Relaxed surfaces of YbCu4Ga8 (I4/mmm)

Miller indices refer to the conventional cell with roughly a = 8.9 Å, c = 5.2 Å. A slab's termination, or an adsorbate's site, needn't be the most stable one. Unless it was free, the lattice is the bulk crystal's, which may come from another functional.

A (100) slab with Ga10 beyond the crystal's formula (Cu16Ga42Yb4), relaxed in r2SCAN:
62
Lattice="8.7266 0 0 0 10.3449 0 0 0 23.9666" pbc="T T F"
Ga 2.083 2.595 7.434
Ga 6.644 2.595 7.434
Ga 2.083 7.75 7.434
Ga 6.644 7.75 7.434
Ga 3.033 0 7.521
Ga 5.693 0 7.521
Ga 0 0 7.597
Yb 0 5.172 7.628
Ga 3.082 5.172 7.583
Ga 5.645 5.172 7.583
Ga 4.363 2.639 8.901
Ga 4.363 7.706 8.901
Ga 0 2.535 9.22
Ga 0 7.81 9.22
Cu 2.204 1.332 9.84
Cu 6.523 1.332 9.84
Cu 2.204 9.013 9.84
Cu 6.523 9.013 9.84
Cu 2.144 3.873 9.852
Cu 6.583 3.873 9.852
Cu 2.144 6.472 9.852
Cu 6.583 6.472 9.852
Ga 4.363 0 10.003
Ga 4.363 5.172 10.102
Ga 0 0 10.454
Ga 0 5.172 10.65
Ga 2.444 0 11.952
Ga 6.282 0 11.952
Ga 1.288 2.586 11.983
Yb 4.363 2.586 11.983
Ga 7.439 2.586 11.983
Ga 2.444 5.172 12.014
Ga 6.282 5.172 12.014
Ga 1.288 7.759 11.983
Yb 4.363 7.759 11.983
Ga 7.439 7.759 11.983
Ga 0 0 13.317
Ga 0 5.172 13.512
Ga 4.363 0 13.865
Ga 4.363 5.172 13.964
Cu 2.144 1.3 14.115
Cu 6.583 1.3 14.115
Cu 2.204 3.84 14.126
Cu 6.523 3.84 14.126
Cu 2.204 6.505 14.126
Cu 6.523 6.505 14.126
Cu 2.144 9.045 14.115
Cu 6.583 9.045 14.115
Ga 0 2.637 14.747
Ga 0 7.708 14.747
Ga 4.363 2.533 15.066
Ga 4.363 7.812 15.066
Yb 0 0 16.339
Ga 3.082 0 16.384
Ga 5.645 0 16.384
Ga 0 5.172 16.37
Ga 3.033 5.172 16.446
Ga 5.693 5.172 16.446
Ga 2.083 2.578 16.533
Ga 6.644 2.578 16.533
Ga 2.083 7.767 16.533
Ga 6.644 7.767 16.533

A (100) slab with Cu4Ga12 beyond the crystal's formula (Cu12Ga28Yb2), relaxed in r2SCAN:
42
Lattice="5.1725 0 0 0 8.7266 0 0 0 28.3299" pbc="T T F"
Ga 2.586 2.179 7.383
Ga 2.586 6.548 7.383
Ga 0 3.034 7.519
Ga 0 5.693 7.519
Ga 2.586 0 8.919
Ga 2.586 4.363 8.963
Cu 1.325 2.174 9.821
Cu 3.848 2.174 9.821
Cu 1.325 6.553 9.821
Cu 3.848 6.553 9.821
Ga 0 0 9.929
Ga 0 4.363 10.085
Ga 2.586 1.285 11.936
Ga 0 2.32 11.95
Ga 0 6.406 11.95
Ga 2.586 7.441 11.936
Yb 2.586 4.363 12.029
Ga 0 0 13.337
Ga 0 4.363 13.808
Cu 1.293 2.182 14.165
Cu 3.879 2.182 14.165
Cu 1.293 6.545 14.165
Cu 3.879 6.545 14.165
Ga 2.586 0 14.522
Ga 2.586 4.363 14.993
Yb 0 0 16.301
Ga 2.586 2.043 16.38
Ga 0 3.078 16.394
Ga 0 5.649 16.394
Ga 2.586 6.684 16.38
Ga 2.586 0 18.245
Ga 2.586 4.363 18.4
Cu 1.262 2.189 18.509
Cu 3.911 2.189 18.509
Cu 1.262 6.537 18.509
Cu 3.911 6.537 18.509
Ga 0 0 19.367
Ga 0 4.363 19.41
Ga 2.586 1.329 20.811
Ga 2.586 7.397 20.811
Ga 0 2.184 20.947
Ga 0 6.542 20.947

A (100) slab with Ga4Yb beyond the crystal's formula (Cu8Ga20Yb3), relaxed in r2SCAN:
31
Lattice="5.1725 0 0 0 8.7266 0 0 0 23.9666" pbc="T T F"
Ga 2.586 2.03 7.456
Ga 0 3.072 7.546
Ga 0 5.655 7.546
Ga 2.586 6.697 7.456
Yb 0 0 7.633
Ga 2.586 4.363 8.873
Ga 2.586 0 9.363
Cu 1.304 2.177 9.833
Cu 3.869 2.177 9.833
Cu 1.304 6.55 9.833
Cu 3.869 6.55 9.833
Ga 0 4.363 10.049
Ga 0 0 10.635
Ga 2.586 1.317 11.983
Ga 0 2.476 11.983
Yb 2.586 4.363 11.983
Ga 0 6.25 11.983
Ga 2.586 7.409 11.983
Ga 0 0 13.331
Ga 0 4.363 13.918
Cu 1.304 2.177 14.133
Cu 3.869 2.177 14.133
Cu 1.304 6.55 14.133
Cu 3.869 6.55 14.133
Ga 2.586 0 14.603
Ga 2.586 4.363 15.093
Yb 0 0 16.334
Ga 0 3.072 16.42
Ga 0 5.655 16.42
Ga 2.586 2.03 16.51
Ga 2.586 6.697 16.51

A (100) slab with Cu4Ga4 beyond the crystal's formula (Cu12Ga20Yb2), relaxed in r2SCAN:
34
Lattice="5.1725 0 0 0 8.7266 0 0 0 25.6312" pbc="T T F"
Ga 0 0 7.724
Ga 0 4.363 8.196
Ga 2.586 4.363 8.188
Ga 2.586 0 8.267
Cu 1.264 2.143 8.462
Cu 3.909 2.143 8.462
Cu 1.264 6.584 8.462
Cu 3.909 6.584 8.462
Ga 2.586 2.014 10.572
Ga 0 3.056 10.645
Ga 0 5.671 10.645
Ga 2.586 6.713 10.572
Yb 0 0 10.704
Ga 2.586 4.363 11.956
Ga 2.586 0 12.401
Cu 1.293 2.182 12.816
Cu 3.879 2.182 12.816
Cu 1.293 6.545 12.816
Cu 3.879 6.545 12.816
Ga 0 4.363 13.23
Ga 0 0 13.675
Yb 2.586 4.363 14.927
Ga 2.586 1.308 14.986
Ga 2.586 7.419 14.986
Ga 0 2.349 15.059
Ga 0 6.377 15.059
Cu 1.323 2.221 17.169
Cu 3.85 2.221 17.169
Cu 1.323 6.506 17.169
Cu 3.85 6.506 17.169
Ga 0 0 17.443
Ga 2.586 0 17.435
Ga 0 4.363 17.364
Ga 2.586 4.363 17.907

A (100) slab with Ga10Yb2 beyond the crystal's formula (Cu16Ga42Yb6), relaxed in r2SCAN:
64
Lattice="5.1725 0 0 0 17.4532 0 0 0 26.6653" pbc="T T F"
Ga 0 0 7.447
Ga 0 2.371 8.788
Ga 0 6.392 8.789
Ga 0 11.062 8.789
Ga 0 15.082 8.788
Ga 2.586 1.303 8.918
Ga 2.586 7.436 8.893
Ga 2.586 10.017 8.893
Ga 2.586 16.15 8.918
Yb 2.586 4.385 8.981
Yb 2.586 13.069 8.981
Ga 0 8.727 10.211
Ga 0 0 10.305
Ga 0 4.375 10.719
Ga 0 13.078 10.719
Cu 1.283 2.193 11.165
Cu 3.889 2.193 11.165
Cu 1.283 6.543 11.18
Cu 3.889 6.543 11.18
Cu 1.283 10.91 11.18
Cu 3.889 10.91 11.18
Cu 1.283 15.26 11.165
Cu 3.889 15.26 11.165
Ga 2.586 0 11.387
Ga 2.586 8.727 11.387
Ga 2.586 4.361 11.982
Ga 2.586 13.092 11.982
Yb 0 0 13.333
Ga 2.586 1.889 13.333
Ga 0 3.046 13.333
Ga 0 5.691 13.333
Ga 2.586 6.84 13.333
Yb 0 8.727 13.333
Ga 2.586 10.614 13.333
Ga 0 11.763 13.333
Ga 0 14.408 13.333
Ga 2.586 15.565 13.333
Ga 2.586 4.361 14.683
Ga 2.586 13.092 14.683
Ga 2.586 0 15.278
Ga 2.586 8.727 15.279
Cu 1.283 2.193 15.5
Cu 3.889 2.193 15.5
Cu 1.283 6.543 15.485
Cu 3.889 6.543 15.485
Cu 1.283 10.91 15.485
Cu 3.889 10.91 15.485
Cu 1.283 15.26 15.5
Cu 3.889 15.26 15.5
Ga 0 4.375 15.946
Ga 0 13.078 15.946
Ga 0 0 16.36
Ga 0 8.727 16.454
Ga 2.586 1.303 17.747
Yb 2.586 4.385 17.685
Yb 2.586 13.069 17.685
Ga 2.586 16.15 17.747
Ga 2.586 7.436 17.772
Ga 2.586 10.017 17.772
Ga 0 2.371 17.877
Ga 0 6.392 17.876
Ga 0 11.062 17.876
Ga 0 15.082 17.877
Ga 0 0 19.219

A (100) slab with Cu8Ga16 beyond the crystal's formula (Cu24Ga48Yb4), relaxed in r2SCAN:
76
Lattice="5.1725 0 0 0 17.4532 0 0 0 31.0286" pbc="T T F"
Ga 0 2.263 8.818
Ga 0 15.231 8.813
Ga 2.586 1.353 8.929
Ga 2.586 16.132 8.916
Ga 0 0.013 10.324
Ga 0 8.723 10.413
Ga 0 4.422 10.489
Ga 0 13.042 10.504
Ga 2.586 8.727 10.872
Cu 1.27 2.184 11.218
Cu 3.902 2.184 11.218
Ga 2.586 4.399 11.204
Cu 1.246 6.594 11.166
Cu 3.926 6.594 11.166
Cu 1.248 10.86 11.152
Cu 3.925 10.86 11.152
Ga 2.586 13.058 11.166
Cu 1.274 15.274 11.198
Cu 3.898 15.274 11.198
Ga 2.586 0 11.489
Ga 2.586 2.055 13.328
Ga 0 3.087 13.305
Ga 0 5.681 13.302
Ga 2.586 6.765 13.266
Ga 2.586 10.719 13.258
Ga 0 11.784 13.294
Ga 0 14.359 13.289
Ga 2.586 15.381 13.317
Yb 0 8.739 13.407
Yb 0 17.444 13.397
Ga 2.586 4.402 14.662
Ga 2.586 13.057 14.671
Ga 2.586 8.738 15.125
Ga 2.586 17.442 15.177
Cu 1.293 2.182 15.514
Cu 3.879 2.182 15.514
Cu 1.293 6.564 15.515
Cu 3.879 6.564 15.515
Cu 1.293 10.908 15.514
Cu 3.879 10.908 15.514
Cu 1.293 15.252 15.514
Cu 3.879 15.252 15.514
Ga 0 4.375 15.852
Ga 0 13.078 15.904
Ga 0 8.759 16.357
Ga 0 17.414 16.367
Yb 2.586 4.372 17.632
Yb 2.586 13.078 17.621
Ga 2.586 1.276 17.724
Ga 0 2.308 17.701
Ga 0 6.436 17.712
Ga 2.586 7.458 17.74
Ga 2.586 10.033 17.735
Ga 2.586 16.136 17.727
Ga 0 11.098 17.771
Ga 0 15.052 17.763
Ga 0 4.363 19.54
Cu 1.316 2.179 19.811
Cu 3.856 2.179 19.811
Cu 1.312 6.543 19.831
Cu 3.86 6.543 19.831
Ga 0 17.418 19.825
Ga 0 8.759 19.862
Cu 1.339 10.957 19.877
Cu 3.834 10.957 19.877
Cu 1.34 15.223 19.862
Cu 3.832 15.223 19.862
Ga 0 13.089 20.156
Ga 2.586 8.774 20.525
Ga 2.586 17.394 20.54
Ga 2.586 13.094 20.615
Ga 2.586 4.35 20.705
Ga 0 3.011 22.1
Ga 0 5.684 22.113
Ga 2.586 2.1 22.21
Ga 2.586 6.585 22.216
